Relaxed structures: In0.625Ga0.375As0.5625P0.4375/In0.5Al0.5As0.375P0.625 on In0.5Al0.5As0.375P0.625(001)

Each layer is strained to the substrate's lattice, and an alloy is one quasirandom cell.

Bulk In0.625Ga0.375As0.5625P0.4375, strained in its (001) plane (9 As, 6 Ga, 10 In and 7 P atoms), relaxed in r2SCAN+rVV10:
32
Lattice="8.1317 0 0 0 8.1317 0 0 0 11.8375" pbc="T T T"
In 4.159 0.038 0.838
In 8.097 4.059 0.838
In 8.048 8.124 0.778
In 4.102 4.019 0.903
As 2.015 0.099 2.289
P 2.008 3.955 2.356
P 6.128 8.128 2.414
P 6.127 4.071 2.462
Ga 1.972 2.04 3.746
Ga 6.152 2.003 3.715
Ga 6.147 6.132 3.732
In 1.993 6.082 3.763
As 4.075 1.961 5.069
P 8.114 1.955 5.077
As 4.186 6.175 5.177
P 8.011 6.183 5.178
Ga 8.089 0.034 6.499
Ga 4.101 0.033 6.578
In 4.146 4.034 6.642
In 8.049 4.035 6.554
As 2.009 8.124 7.885
As 6.117 0.097 8.011
As 2.006 4.087 8.073
P 6.126 3.973 8.186
Ga 6.113 2.05 9.52
In 2.032 1.99 9.565
In 6.137 6.092 9.573
In 1.982 6.153 9.616
As 4.192 2.039 11.026
As 8.016 2.034 11.028
As 4.073 6.086 11.156
P 8.112 6.086 11.152

Bulk In0.5Al0.5As0.375P0.625, strained in its (001) plane (8 Al, 6 As, 8 In and 10 P atoms), relaxed in r2SCAN+rVV10:
32
Lattice="8.1317 0 0 0 8.1317 0 0 0 11.4569" pbc="T T T"
In 0.089 4.106 0.706
Al 3.987 4.145 0.674
In 4.04 8.053 0.714
In 0.028 8.083 0.754
As 5.99 4.074 2.062
P 2.159 4.196 2.185
P 6.09 8.124 2.191
P 2.044 8.022 2.3
In 2.072 2.08 3.632
Al 2.065 6.07 3.646
In 6.058 2.029 3.672
In 6.066 6.102 3.686
P 0.116 5.99 5.008
P 0.007 2.137 5.118
P 3.943 6.101 5.118
P 4.053 2.032 5.227
Al 4.069 4.097 6.443
Al 8.123 4.104 6.442
Al 3.991 8.105 6.447
In 0.079 8.094 6.462
P 6.089 4.186 7.728
As 2.037 4.069 7.844
As 5.986 8.021 7.839
P 2.159 8.12 7.946
Al 2.072 2.009 9.214
In 6.06 2.107 9.222
Al 6.02 6.024 9.241
Al 2.106 6.11 9.245
As 0 6.109 10.513
As 0.112 2.013 10.639
P 4.056 5.995 10.634
As 3.946 2.127 10.758

A superlattice of the two layers (10 Al, 19 As, 9 Ga, 29 In and 29 P atoms), relaxed in r2SCAN:
96
Lattice="8.1317 0 0 0 8.1317 0 0 0 34.9446" pbc="T T T"
In 8.111 8.126 0.761
In 0.005 4.057 0.884
In 4.074 4.06 0.945
In 4.108 8.121 0.851
As 2.011 0.079 2.352
P 2.014 3.968 2.427
P 6.14 8.112 2.363
P 6.13 4.082 2.457
Ga 6.152 1.993 3.692
Ga 6.157 6.139 3.728
Ga 1.98 2.038 3.779
In 1.988 6.08 3.829
As 4.091 1.957 5.08
P 8.105 1.952 5.081
As 4.206 6.176 5.193
P 7.996 6.181 5.207
Ga 8.084 0.036 6.51
Ga 4.111 0.032 6.59
In 8.044 4.027 6.572
In 4.154 4.033 6.659
As 2.011 8.127 7.886
As 6.12 0.098 8.02
As 2.007 4.088 8.089
P 6.129 3.975 8.21
Ga 6.115 2.043 9.526
In 2.027 1.983 9.577
In 6.141 6.102 9.585
In 1.978 6.166 9.63
As 4.196 2.023 11.022
As 8.008 2.01 11.039
As 4.077 6.106 11.163
P 8.107 6.114 11.173
In 8.085 4.058 12.648
In 4.173 0.047 12.701
In 8.027 0.001 12.68
In 4.109 4.016 12.708
As 2.029 0.123 14.148
P 2.009 3.951 14.125
P 6.103 0.008 14.34
P 6.12 4.066 14.273
In 2.01 6.058 15.537
Ga 1.985 2.089 15.573
Ga 6.135 2.061 15.613
Ga 6.123 6.083 15.591
P 0.018 2.041 16.911
P 8.047 6.108 16.949
As 4.033 2.131 16.971
As 4.144 6.017 17.03
In 0.03 4.071 18.431
In 0.009 0.009 18.454
In 4.046 0.016 18.518
Al 4.019 4.067 18.471
As 5.995 4.037 19.872
P 2.125 4.166 19.899
P 6.113 0.024 19.963
P 2.008 8.048 20.034
In 2.049 2.083 21.395
Al 2.052 6.066 21.355
In 6.069 6.112 21.428
In 6.074 2.017 21.486
P 0.12 5.988 22.749
P 3.93 6.103 22.839
P 0.017 2.134 22.914
P 4.036 2.031 22.984
Al 4.062 4.104 24.182
Al 8.125 4.114 24.201
In 0.082 8.079 24.226
Al 3.982 8.097 24.189
P 6.082 4.19 25.47
As 2.04 4.074 25.594
As 5.976 8.017 25.584
P 2.164 8.115 25.698
Al 2.074 2.008 26.958
In 6.057 2.109 26.968
Al 6.015 6.021 26.985
Al 2.11 6.11 26.99
As 0.003 6.11 28.243
As 0.115 2.007 28.38
P 4.052 5.987 28.376
As 3.941 2.129 28.508
In 0.111 4.111 29.89
Al 3.975 4.149 29.884
In 4.043 8.044 29.905
In 0.033 8.072 29.952
As 6.006 4.09 31.224
P 2.152 4.2 31.412
P 6.09 8.103 31.379
P 2.054 8.002 31.496
In 6.073 2.042 32.806
In 2.076 2.055 32.825
Al 2.065 6.078 32.886
In 6.081 6.081 32.884
P 0.106 6.052 34.245
P 8.124 2.068 34.267
P 3.972 6.067 34.316
P 4.092 2.052 34.354
